Relaxed structures: amorphous SiO2/HfO2 with an oxide layer of 75% W and 25% Ga

Each slab has the added oxide between SiO2 below and HfO2 above. Learned potentials melted, quenched and relaxed it. DFT then relaxed only its middle, for up to 12 steps.

A slab (Ga2Hf24O117Si24W6), relaxed in r2SCAN:
173
Lattice="10.5 0 0 0 10.5 0 0 0 30" pbc="T T F"
O 9.89 1.242 5.123
O 2.17 0.05 5.164
O 4.675 0.869 5.189
O 7.197 1.579 5.366
O 4.207 8.718 5.526
O 5.341 3.475 5.645
Si 0.76 0.581 5.817
Si 3.661 10.243 5.794
Si 5.706 1.906 5.909
O 4.379 6.017 5.903
O 2.787 3.875 6.006
Si 8.631 1.666 6.117
Si 4.265 4.461 6.358
Si 4.683 7.5 6.516
O 0.191 9.733 6.523
O 1.183 1.843 6.742
O 8.65 3.185 6.706
O 0.354 4.46 6.674
O 6.298 7.531 6.778
Si 1.56 3.396 6.953
O 8.454 5.859 7.081
Si 9.352 4.511 7.31
O 8.646 0.603 7.359
O 3.704 10.429 7.419
O 5.608 1.663 7.526
Si 7.62 7.162 7.665
O 8.622 8.437 7.662
Si 9.533 9.768 7.666
O 3.813 7.754 7.872
O 4.452 4.374 7.983
Si 4.726 0.668 8.449
O 2.054 3.38 8.499
O 9.582 4.357 8.906
Si 3.393 4.12 9.171
O 7.181 7.125 9.25
O 9.914 9.88 9.201
O 5.718 10.295 9.338
Si 3.501 7.156 9.377
O 3.693 1.358 9.48
O 2.965 5.637 9.485
O 1.727 10.284 10.042
O 2.253 7.842 10.131
O 4.813 7.387 10.274
Si 10.026 4.634 10.422
O 4.215 3.577 10.455
O 0.331 6.03 10.49
Si 6.373 7.615 10.594
Si 0.231 9.977 10.552
Si 2.909 0.617 10.694
O 0.346 3.378 11.034
Si 5.583 10.42 10.975
Si 1.123 7.275 11.137
O 8.713 4.8 11.305
O 6.519 9.117 11.298
O 10.243 0.758 11.416
O 5.798 1.495 11.434
O 0.16 8.572 11.37
O 4.022 10.165 11.409
O 2.213 1.676 11.687
Si 5.123 3.009 11.699
O 6.833 6.621 11.767
Si 0.637 2.033 11.884
O 6.37 4.01 11.919
Si 7.429 5.187 12.144
O 1.754 6.765 12.55
O 4.19 3.075 13
O 0.364 2.207 13.463
O 7.924 5.333 13.7
O 0.813 4.659 13.923
Si 1.568 6.084 13.992
Ga 3.835 3.992 14.489
O 0.952 9.798 14.474
Si 0.775 3.205 14.662
O 5.535 4.971 14.702
O 3.054 5.774 14.683
O 8.791 0.398 14.888
O 0.689 7.039 14.937
O 6.565 9.243 14.897
O 7.459 3.022 15.012
O 3.43 0.336 15.304
O 2.286 2.996 15.251
W 7.16 4.735 15.316
O 3.223 8.264 15.526
Ga 8.759 1.945 15.808
O 4.66 2.907 15.816
O 9.177 8.382 15.765
W 1.966 9.666 15.809
O 10.197 3.008 15.854
W 7.868 9.653 15.899
O 8.751 5.808 15.985
O 5.521 6.886 16.407
W 3.83 6.756 16.488
W 10.09 6.85 16.512
W 3.58 1.718 16.551
O 1.674 0.708 16.945
O 0.733 5.475 16.988
O 1.135 8.488 17.046
O 7.727 0.983 17.08
O 3.434 5.073 17.145
O 6.965 4.592 17.17
O 4.877 0.988 17.467
O 7.355 8.945 17.542
O 2.824 2.601 18.122
O 3.458 7.446 18.149
O 9.646 7.181 18.271
Hf 1.887 4.587 18.404
Hf 6.589 1.163 18.809
O 5.487 2.982 18.965
O 0.501 3.079 18.966
O 0.264 9.994 18.994
O 2.79 10.049 19.016
Hf 1.489 1.173 19.092
Hf 1.678 8.346 19.115
O 5.496 9.862 19.124
Hf 6.808 4.53 19.158
O 5.992 6.494 19.185
O 1.253 6.324 19.352
Hf 6.884 8.39 19.37
O 7.931 2.661 19.501
O 7.834 10.402 19.836
O 3.272 4.757 19.99
O 8.575 5.025 19.978
Hf 9.939 6.473 20.363
Hf 4.246 2.973 20.523
Hf 9.639 3.17 20.453
Hf 4.375 6.519 20.467
O 8.489 8.01 20.514
Hf 9.544 9.845 20.546
Hf 4.147 10.016 20.529
O 2.901 1.444 20.584
O 3.134 8.123 20.62
O 0.063 1.271 20.855
O 5.504 1.256 20.928
O 0.466 8.28 20.928
O 5.627 4.682 20.99
O 5.593 8.249 21.039
O 0.314 4.714 21.075
O 4.423 2.988 22.623
O 9.674 2.982 22.619
O 4.416 6.497 22.628
O 9.668 6.492 22.62
O 4.414 9.995 22.625
O 9.665 9.993 22.618
O 1.702 2.99 22.812
O 6.951 2.99 22.812
O 1.694 6.492 22.819
O 6.943 6.493 22.821
O 1.692 9.993 22.819
O 6.942 9.991 22.82
Hf 0.58 1.242 23.104
Hf 5.83 1.242 23.107
Hf 0.585 4.737 23.103
Hf 5.834 4.739 23.108
Hf 0.579 8.243 23.105
Hf 5.827 8.243 23.113
Hf 3.167 2.99 24.206
Hf 8.418 2.987 24.203
Hf 3.165 6.492 24.209
Hf 8.418 6.49 24.205
Hf 3.163 9.993 24.209
Hf 8.415 9.991 24.205
O 2.016 1.245 24.634
O 4.458 1.242 24.581
O 7.268 1.243 24.633
O 9.708 1.237 24.578
O 2.021 4.739 24.632
O 4.462 4.741 24.577
O 7.274 4.738 24.633
O 9.713 4.736 24.571
O 2.016 8.242 24.632
O 4.457 8.247 24.585
O 7.269 8.241 24.635
O 9.709 8.242 24.575

A slab (Ga2Hf24O117Si24W6), relaxed in r2SCAN:
173
Lattice="10.5 0 0 0 10.5 0 0 0 30" pbc="T T F"
O 2.688 8.373 5.139
O 8.114 7.74 5.236
O 5.634 8.903 5.178
O 8.917 5.226 5.471
O 0.233 7.231 5.46
O 9.83 2.774 5.683
O 2.514 5.866 5.808
Si 4.132 8.754 5.84
O 7.098 3.295 5.887
Si 9.237 6.753 5.899
O 1.936 1.716 5.959
Si 1.753 7.309 5.986
Si 7.04 8.724 5.982
O 4.581 2.198 6.148
O 4.945 4.82 6.129
Si 8.638 3.799 6.184
O 7.721 10.191 6.202
O 3.812 10.216 6.448
Si 0.407 1.832 6.51
O 10.269 0.332 6.555
Si 5.612 3.394 6.552
Si 3.354 1.25 6.66
Si 3.883 5.871 6.704
O 4.424 7.41 6.728
Si 8.854 0.055 7.314
O 9.16 6.843 7.521
O 6.888 8.104 7.504
O 1.863 7.658 7.605
O 8.757 3.938 7.811
O 0.353 2.418 8.049
O 3.043 1.366 8.228
O 8.46 1.379 8.164
O 5.71 3.415 8.156
O 3.432 5.638 8.259
Si 8.254 7.881 8.376
O 9.001 9.326 8.359
Si 9.342 2.672 8.642
Si 2.546 6.866 8.883
O 1.335 6.192 9.729
Si 3.357 1.144 9.778
Si 5.488 3.372 9.773
O 7.79 7.438 9.835
O 3.532 7.761 9.845
O 4.235 10.279 9.914
O 4.256 2.413 10.202
O 9.588 2.938 10.165
O 6.886 2.775 10.398
O 5.246 4.76 10.607
O 2.018 0.927 10.689
Si 3.957 8.98 10.832
O 8.783 5.38 10.934
Si 9.506 4.001 11.348
Si 1.287 5.815 11.301
Si 7.993 6.748 11.275
O 0.479 4.47 11.749
O 2.758 5.509 11.801
O 5.33 8.926 11.82
O 2.749 9.223 11.869
O 0.198 9.693 11.876
Si 7.194 2.627 11.999
O 0.694 7.09 12.048
Si 1.657 10.442 11.961
O 6.678 6.309 12.079
Si 5.643 5.07 12.181
O 8.76 7.838 12.195
O 7.009 1.058 12.323
O 8.677 3.154 12.446
Si 10.27 8.283 12.546
O 4.536 0.9 12.848
O 6.207 3.647 12.756
W 5.901 10.228 13.059
O 3.082 3.316 13.293
Si 3.07 4.895 13.281
O 1.725 0.703 13.36
O 4.597 5.485 13.354
Ga 3.164 1.653 13.87
O 7.45 9.791 14.003
O 10.494 8.304 14.171
O 1.919 5.38 14.313
O 6.2 7.523 14.733
O 5.206 10.06 14.768
O 7.847 3.801 15.507
Hf 0.623 4.759 15.641
O 3.453 1.628 15.705
W 10.235 8.734 15.947
O 9.804 6.207 16.004
Hf 6.873 9.892 15.953
O 0.033 10.397 15.961
O 10.245 2.956 16.13
O 3.967 6.419 16.136
O 7.918 1.048 16.243
W 5.591 6.927 16.229
O 3.013 9.547 16.226
O 8.484 8.637 16.381
W 8.507 2.772 16.709
O 6.707 5.662 17.015
W 3.543 0.427 17.057
O 1.655 4.836 17.173
O 5.373 0.353 17.342
Ga 8.641 5.909 17.346
O 0.765 8.164 17.326
O 5.95 8.358 17.377
O 6.523 2.793 17.545
O 2.313 1.597 18.074
O 8.719 4.248 18.095
Hf 5.971 4.409 18.649
O 8.847 1.898 18.651
O 4.072 4.219 18.753
O 8.483 7.029 18.796
O 3.085 9.805 18.814
O 3.046 6.888 18.922
Hf 6.779 1.38 19.009
O 7.694 9.983 18.994
Hf 2.2 4.952 19.052
O 0.438 10.488 19.07
Hf 1.558 8.317 19.215
Hf 6.845 8.152 19.339
W 1.261 1.566 19.602
O 0.792 3.357 19.55
O 0.651 6.331 19.568
O 5.878 6.264 19.656
O 5.149 1.075 20.017
O 6.886 3.293 19.992
Hf 8.926 3.12 20.352
O 5.288 8.605 20.508
Hf 9.257 10.26 20.455
Hf 4.119 6.768 20.613
Hf 9.513 6.78 20.584
O 0.034 8.605 20.568
Hf 4.028 10.157 20.583
O 2.509 1.242 20.866
O 10.346 1.507 20.89
O 7.893 1.3 20.988
O 8.611 5.021 20.96
O 2.862 5.207 21.013
O 2.744 8.407 21.02
O 8.046 8.382 20.996
O 3.96 3.225 22.671
O 9.211 3.217 22.674
O 3.966 6.718 22.671
O 9.215 6.72 22.671
O 3.965 10.216 22.674
O 9.214 10.217 22.673
O 1.435 3.218 22.869
O 6.685 3.219 22.868
O 1.441 6.721 22.863
O 6.69 6.72 22.87
O 1.439 10.219 22.869
O 6.689 10.218 22.865
Hf 2.551 1.469 23.158
Hf 7.803 1.469 23.157
Hf 2.554 4.97 23.155
Hf 7.802 4.969 23.157
Hf 2.558 8.47 23.157
Hf 7.807 8.469 23.158
Hf 5.215 3.219 24.255
Hf 10.465 3.217 24.257
Hf 5.22 6.719 24.257
Hf 10.472 6.719 24.253
Hf 5.222 10.217 24.255
Hf 10.47 10.216 24.257
O 3.925 1.474 24.626
O 9.174 1.47 24.63
O 3.922 4.972 24.632
O 9.175 4.972 24.628
O 3.931 8.468 24.631
O 9.181 8.47 24.631
O 1.115 1.468 24.684
O 6.365 1.467 24.68
O 1.116 4.969 24.678
O 6.364 4.968 24.681
O 1.122 8.467 24.68
O 6.372 8.47 24.683

A slab (Ga2Hf24O117Si24W6), relaxed in r2SCAN:
173
Lattice="10.5 0 0 0 10.5 0 0 0 30" pbc="T T F"
O 8.064 9.692 5.028
O 6.904 7.275 5.269
O 8.141 2.042 5.469
O 1.685 6.778 5.539
O 9.667 7.594 5.544
O 1.143 9.414 5.533
O 4.306 6.373 5.666
Si 8.178 8.204 5.733
O 1.596 1.596 5.847
O 2.412 4.269 5.907
Si 8.206 0.493 6.023
Si 0.683 7.931 6.067
O 10.346 3.455 6.222
Si 2.838 5.842 6.193
Si 5.647 7.048 6.322
Si 0.858 0.258 6.415
O 9.749 0.4 6.537
Si 1.409 3.101 6.48
Si 8.802 3.103 6.546
O 8.108 4.556 6.721
O 6.993 0.261 7.118
O 5.395 8.51 7.051
O 7.948 8.412 7.354
O 6.148 6.028 7.47
O 0.767 7.976 7.697
O 2.857 6.079 7.787
Si 6.639 9.309 7.786
O 8.52 2.298 7.942
O 1.36 10.481 7.938
Si 7.375 5.182 8.038
O 1.627 2.932 8.067
Si 0.899 9.18 8.788
O 6.852 3.969 8.972
O 8.458 5.935 8.99
O 3.889 4.122 9.184
Si 3.318 5.695 9.269
O 6.113 9.081 9.284
Si 7.805 2.688 9.35
Si 2.326 3.557 9.415
O 9.919 9.396 9.448
O 1.899 5.101 9.912
O 4.193 6.945 9.875
O 6.815 1.668 10.128
O 1.908 8.974 10.053
Si 5.475 7.911 10.261
O 9.088 2.908 10.351
O 2.045 2.42 10.52
Si 8.155 6.317 10.538
O 6.639 6.844 10.566
Si 9.426 8.98 10.94
O 9.253 7.364 11.04
O 4.394 1.708 11.213
O 7.996 9.635 11.243
Si 5.958 1.795 11.521
O 8.121 5.085 11.599
O 5.327 8.817 11.593
Si 1.71 9.319 11.656
Si 2.876 1.769 11.765
O 0.113 9.412 11.947
O 2.448 0.217 12.043
W 9.876 3.107 12.057
O 6.246 3.264 12.179
O 0.466 4.412 12.196
Si 6.697 9.514 12.233
O 6.339 0.571 12.513
O 0.215 1.704 12.54
O 2.242 8.029 12.49
Si 7.343 4.272 12.779
O 2.82 2.836 12.996
O 8.552 3.335 13.366
O 7.14 8.535 13.404
O 2.679 5.588 13.592
Si 2.315 7.155 13.848
O 6.811 5.317 13.887
Si 3.038 4.047 14.047
Ga 7.114 7.136 14.461
O 4.538 3.973 14.585
O 3.511 7.878 14.699
O 0.961 7.294 14.754
O 9.471 9.505 15.037
O 6.768 1.567 15.216
O 8.753 6.878 15.207
O 2.145 3.713 15.391
Ga 5.701 4.945 15.498
O 5.735 6.792 15.66
W 10.017 8.068 15.737
O 6.073 9.392 15.742
W 4.607 8.575 16.05
O 3.51 10.076 16.442
O 1.118 9.207 16.616
O 6.651 3.921 16.687
O 1.63 1.588 16.803
W 6.838 2.083 16.825
W 2.299 3.506 17.236
O 8.399 1.425 17.523
O 3.774 4.537 17.499
O 9.602 8.073 17.505
W 1.947 10.455 17.488
O 5.392 1.387 17.645
O 0.986 4.477 17.711
O 4.487 8.005 17.7
O 2.787 2.554 18.865
O 0.668 0.046 18.956
O 3.07 10.007 18.996
O 8.154 3.206 19.329
Hf 9.289 1.368 19.409
O 8.282 6.347 19.359
O 3.077 6.565 19.44
O 0.144 2.937 19.537
O 0.281 6.415 19.511
O 5.576 6.479 19.458
O 8.575 9.92 19.486
Hf 4.481 1.23 19.611
O 5.349 3.088 19.558
Hf 4.323 4.896 19.584
Hf 9.417 8.026 19.569
O 5.577 9.955 19.563
Hf 9.497 4.719 19.846
Hf 4.35 8.204 19.754
Hf 1.615 2.865 20.89
Hf 6.872 3.064 20.94
O 2.789 4.558 20.864
Hf 1.69 6.496 20.882
Hf 7.058 9.964 20.94
Hf 1.619 10.062 20.883
O 2.88 1.206 20.998
O 8.037 1.319 21.005
Hf 6.94 6.449 20.958
O 8.063 8.156 21.142
O 2.813 8.395 21.093
O 0.286 8.383 21.172
O 8.116 4.738 21.329
O 0.291 1.147 21.363
O 5.572 1.273 21.359
O 0.336 4.715 21.409
O 5.531 4.798 21.38
O 5.568 8.181 21.408
O 1.453 2.994 23.031
O 6.709 2.991 23.039
O 1.458 6.49 23.031
O 6.708 6.484 23.036
O 1.453 9.987 23.03
O 6.703 9.993 23.038
O 4.179 2.99 23.224
O 9.429 2.994 23.235
O 4.181 6.49 23.232
O 9.43 6.494 23.228
O 4.177 9.993 23.233
O 9.423 9.99 23.222
Hf 0.039 1.24 23.511
Hf 5.294 1.242 23.522
Hf 0.044 4.744 23.516
Hf 5.295 4.739 23.519
Hf 0.043 8.244 23.512
Hf 5.291 8.241 23.519
Hf 2.705 2.99 24.615
Hf 7.957 2.991 24.626
Hf 2.705 6.489 24.619
Hf 7.959 6.49 24.62
Hf 2.703 9.99 24.617
Hf 7.957 9.989 24.619
O 1.406 1.24 24.983
O 3.848 1.245 25.043
O 6.659 1.244 24.998
O 9.101 1.236 25.039
O 1.408 4.745 24.993
O 3.85 4.736 25.038
O 6.66 4.74 24.997
O 9.103 4.745 25.044
O 1.41 8.242 24.988
O 3.851 8.239 25.043
O 6.662 8.24 24.989
O 9.104 8.243 25.041

A slab (Ga2Hf24O117Si24W6), relaxed in r2SCAN:
173
Lattice="10.5 0 0 0 10.5 0 0 0 30" pbc="T T F"
O 3.106 8.949 5.07
O 0.48 10.253 5.099
O 5.95 8.423 5.221
O 4.925 0.256 5.551
Si 4.584 9.181 5.748
O 8.492 9.428 5.658
O 8.967 1.576 5.799
Si 1.683 9.349 5.793
O 7.892 6.78 5.896
Si 9.61 0.079 5.977
Si 7.364 8.308 6.065
O 0.907 7.991 6.186
O 6.48 2.259 6.314
O 8.209 4.13 6.489
O 10.202 5.732 6.609
Si 8.014 2.541 6.721
Si 5.309 1.259 6.755
Si 8.597 5.654 6.84
O 3.987 2.076 7.123
O 2.145 10.183 7.105
Si 0.682 6.831 7.265
O 4.511 8.769 7.342
O 10.131 0.107 7.535
O 2.105 6.207 7.636
O 7.072 8.589 7.649
O 5.833 0.377 8.017
Si 1.116 0.447 8.098
O 1.533 2.036 8.083
O 8.243 2.182 8.293
Si 3.064 2.583 8.321
Si 5.747 9.278 8.287
O 3.358 4.165 8.389
O 8.265 6.064 8.39
O 0.012 7.313 8.669
Si 2.675 5.5 8.956
Si 9.197 6.848 9.475
O 1.39 10.346 9.556
O 3.667 1.91 9.656
O 1.355 4.936 9.793
O 5.512 8.841 9.789
Si 8.615 2.157 9.869
O 3.545 6.481 9.885
O 9.642 3.368 10.184
O 9.458 0.842 10.328
O 8.613 8.108 10.296
Si 0.062 4.586 10.721
O 9.563 5.84 10.666
O 7.283 2.067 10.822
Si 1.81 9.924 11.044
O 1.97 8.308 11.051
Si 3.54 1.917 11.259
Si 3.1 7.17 11.306
Si 5.538 8.876 11.399
O 3.003 0.399 11.586
O 2.625 3.175 11.656
O 5.867 10.394 11.787
Si 9.681 0.39 11.864
O 4.253 8.094 11.947
Si 8.271 8.257 11.882
Si 6.332 1.43 11.994
O 4.945 2.234 11.98
O 6.694 7.949 12.02
O 0.603 10.205 12.068
O 0.555 4.421 12.258
O 2.686 5.934 12.251
O 8.562 9.8 12.27
Si 2.155 4.412 12.612
O 9.552 1.62 12.926
O 8.883 7.261 12.97
O 7.03 1.568 13.454
Ga 7.845 6.204 13.957
Si 8.477 1.566 14.149
O 2.645 4.077 14.077
O 6.581 4.881 14.054
O 9.222 5.339 14.762
O 4.049 8.157 14.922
O 8.856 0.311 15.096
O 8.615 2.827 15.184
O 1.392 9.27 15.216
O 5.19 2.743 15.308
W 5.782 4.296 15.628
O 7.15 6.941 15.621
O 0.738 4.039 15.8
Ga 2.574 4.672 15.771
W 2.651 8.104 15.888
O 4.349 5.299 15.986
O 1.957 6.446 15.984
W 9.543 4.163 16.099
O 9.48 8.244 16.09
Hf 10.347 10.125 16.121
O 0.911 1.315 16.535
O 3.599 0.882 16.756
W 8.23 7.383 16.966
O 6.685 4.191 17.214
O 9.048 5.743 17.225
O 2.801 3.505 17.345
O 3.012 8.66 17.541
W 2.341 1.682 17.556
O 7.088 8.583 17.735
O 9.637 3.356 17.758
O 10.243 9.747 18.1
O 2.129 0.436 18.997
O 7.635 2.083 19.05
O 8.915 7.493 19.05
O 4.64 2.615 19.239
O 1.419 2.702 19.26
O 4.827 7.894 19.335
Hf 6.485 3.709 19.364
O 4.791 5.147 19.354
O 1.326 5.257 19.393
O 4.823 10.411 19.39
Hf 10.189 3.925 19.585
O 8.278 4.774 19.582
O 1.22 8.253 19.566
Hf 3.196 9.094 19.577
Hf 6.397 9.171 19.58
Hf 3.114 3.982 19.653
W 9.961 8.963 19.758
O 8.344 9.971 19.837
Hf 1.417 1.315 20.843
Hf 8.081 1.341 20.786
O 9.96 2.308 20.816
Hf 4.88 6.5 20.845
Hf 4.77 1.335 20.873
Hf 8.295 6.316 20.882
Hf 1.341 6.598 20.924
O 6.74 7.657 20.877
O 3.097 7.657 21.076
O 10.468 10.228 21.104
O 3.035 2.514 21.175
O 6.445 2.538 21.165
O 9.956 7.684 21.221
O 3.058 5.186 21.325
O 6.522 5.184 21.328
O 10.116 5.155 21.334
O 3.015 10.404 21.305
O 6.455 10.461 21.317
O 1.307 1.048 22.98
O 4.808 1.048 22.984
O 8.308 1.049 22.983
O 1.309 6.3 22.989
O 4.808 6.296 22.986
O 8.312 6.3 22.986
O 1.312 3.772 23.179
O 4.81 3.769 23.18
O 8.311 3.773 23.183
O 1.311 9.021 23.182
O 4.811 9.019 23.178
O 8.31 9.021 23.18
Hf 3.061 4.886 23.469
Hf 6.561 4.885 23.468
Hf 10.061 4.888 23.471
Hf 3.062 10.134 23.464
Hf 6.562 10.136 23.467
Hf 10.059 10.136 23.465
Hf 1.311 2.297 24.566
Hf 4.81 2.297 24.57
Hf 8.31 2.297 24.569
Hf 1.31 7.55 24.574
Hf 4.81 7.548 24.57
Hf 8.31 7.549 24.571
O 3.06 1.002 24.934
O 6.561 1.002 24.941
O 10.06 1.002 24.936
O 3.062 6.253 24.942
O 6.561 6.253 24.94
O 10.059 6.254 24.945
O 3.06 3.443 24.994
O 6.559 3.443 24.995
O 10.063 3.443 24.993
O 3.062 8.695 24.994
O 6.559 8.694 24.994
O 10.06 8.696 24.993

A slab (Ga2Hf24O117Si24W6), relaxed in r2SCAN:
173
Lattice="10.5 0 0 0 10.5 0 0 0 30" pbc="T T F"
O 5.563 3.87 5.091
O 8.309 4.967 5.105
O 2.836 3.386 5.325
O 0.028 6.51 5.364
O 0.514 9.245 5.48
O 0.252 3.848 5.588
O 1.137 1.319 5.783
Si 7.028 4.199 5.793
Si 9.777 5.136 5.827
O 6.629 0.207 5.985
O 9.182 0.542 6.004
O 7.637 2.713 6.001
Si 4.324 3.213 5.967
O 4.456 1.588 6.096
Si 1.472 2.885 6.061
O 4.326 9.26 6.144
Si 0.607 7.782 6.195
Si 0.201 0.11 6.316
Si 5.103 0.162 6.537
Si 7.81 1.194 6.501
O 2.194 7.564 6.513
O 6.644 5.121 7.088
Si 3.623 8.075 7.083
O 4.559 6.758 7.297
O 4.365 4.037 7.39
O 9.522 5.233 7.414
O 10.154 7.907 7.518
O 1.792 2.909 7.653
Si 5.218 5.362 7.856
O 0.399 10.289 7.937
O 5.194 0.178 8.145
O 7.838 1.337 8.103
O 3.38 8.829 8.509
Si 10.381 8.952 8.75
Si 9.655 4.806 8.966
O 8.314 3.885 9.192
Si 1.665 2.955 9.261
Si 4.445 9.773 9.263
Si 8.028 2.289 9.439
O 0.355 3.854 9.444
O 4.9 5.416 9.43
O 8.993 9.135 9.543
O 2.299 6.1 9.717
O 0.946 8.335 9.792
O 10.044 6.123 9.855
O 1.312 1.548 10.023
O 2.951 3.631 10.006
O 5.426 8.741 10.032
O 3.764 0.266 10.336
O 9.249 1.772 10.339
Si 3.504 5.154 10.251
Si 0.976 6.805 10.354
O 6.766 2.168 10.453
Si 0.075 1.259 11.046
Si 8.927 9.199 11.174
O 6.173 4.47 11.47
O 7.384 9.546 11.49
O 10.162 10.251 11.527
Si 5.969 8.771 11.557
Si 6.171 2.871 11.786
O 3.91 5.522 11.792
Si 4.104 0.564 11.887
O 1.213 6.783 11.949
O 4.783 2.034 12.047
O 9.149 7.852 12.006
O 5.974 7.221 12.106
Si 5.458 5.677 12.317
O 5.028 9.823 12.389
O 0.523 1.987 12.454
O 2.738 0.54 12.779
Ga 10.386 7.159 13.066
O 6.897 2.868 13.255
Si 1.54 1.325 13.518
O 8.45 10.117 13.772
O 5.753 5.197 13.864
O 10.143 5.575 14.01
O 0.611 0.221 14.389
O 4.438 8.358 14.527
O 2.066 2.239 14.699
O 10.178 8.129 14.734
W 6.222 3.613 14.911
W 9.631 9.843 14.928
O 4.532 3.07 14.967
O 8.505 3.733 15.253
W 9.391 5.194 15.576
O 6.656 1.955 15.656
Ga 3.447 1.827 15.799
O 2.437 4.811 15.946
O 8.16 6.356 15.967
W 4.64 8.918 16.104
O 6.24 9.745 16.147
O 3.723 0.097 16.289
O 8.864 0.183 16.4
O 6.344 4.637 16.443
O 2.783 8.128 16.901
O 0.625 2.556 17.002
O 0.063 5.084 17.03
O 5.208 7.42 17.044
Hf 6.866 0.894 17.253
W 1.699 4.05 17.265
O 3.157 2.737 17.446
O 0.418 9.606 17.434
Hf 6.743 6.33 17.707
O 7.866 7.983 17.796
Hf 10.08 1.096 17.905
O 8.367 2.188 17.975
O 5.758 2.394 18.116
W 1.669 8.555 18.182
O 2.373 4.638 18.921
O 8.238 5.189 18.912
O 6.081 10.337 19.017
O 5.543 4.882 19.115
O 8.86 10.397 19.128
Hf 4.246 3.25 19.178
O 1.202 7.133 19.197
O 2.494 9.688 19.232
Hf 7.326 3.384 19.335
Hf 7.589 8.802 19.5
O 0.512 1.364 19.685
O 6.258 7.29 19.706
O 3.469 1.738 20.202
O 5.831 2.565 20.54
O 8.914 7.698 20.544
O 8.627 2.594 20.589
Hf 2.163 5.822 20.705
Hf 2.078 0.448 20.819
Hf 5.432 0.639 20.777
Hf 8.976 5.819 20.765
O 3.636 7.08 20.758
Hf 9.22 0.772 20.896
Hf 5.325 6.009 20.854
O 3.744 4.549 21.18
O 0.299 5.07 21.244
O 7.217 4.951 21.333
O 7.318 10.217 21.309
O 0.322 10.049 21.408
O 3.833 10.024 21.392
O 2.033 0.731 22.97
O 5.537 0.728 22.969
O 9.036 0.732 22.97
O 2.042 5.981 22.983
O 5.54 5.98 22.983
O 9.043 5.985 22.989
O 2.037 3.454 23.174
O 5.54 3.453 23.171
O 9.039 3.457 23.178
O 2.041 8.701 23.166
O 5.539 8.699 23.167
O 9.04 8.704 23.175
Hf 3.79 9.817 23.449
Hf 0.289 4.572 23.471
Hf 3.789 4.569 23.463
Hf 7.289 4.571 23.468
Hf 0.291 9.819 23.451
Hf 7.288 9.817 23.453
Hf 2.036 1.979 24.558
Hf 5.537 1.979 24.556
Hf 9.036 1.979 24.559
Hf 2.042 7.234 24.565
Hf 5.54 7.233 24.566
Hf 9.042 7.236 24.571
O 0.284 0.684 24.926
O 3.787 0.686 24.921
O 7.286 0.684 24.926
O 0.297 5.938 24.946
O 3.792 5.938 24.938
O 7.29 5.938 24.943
O 0.287 3.126 24.992
O 3.787 3.127 24.987
O 7.286 3.126 24.99
O 0.294 8.382 24.985
O 3.791 8.383 24.985
O 7.288 8.381 24.987
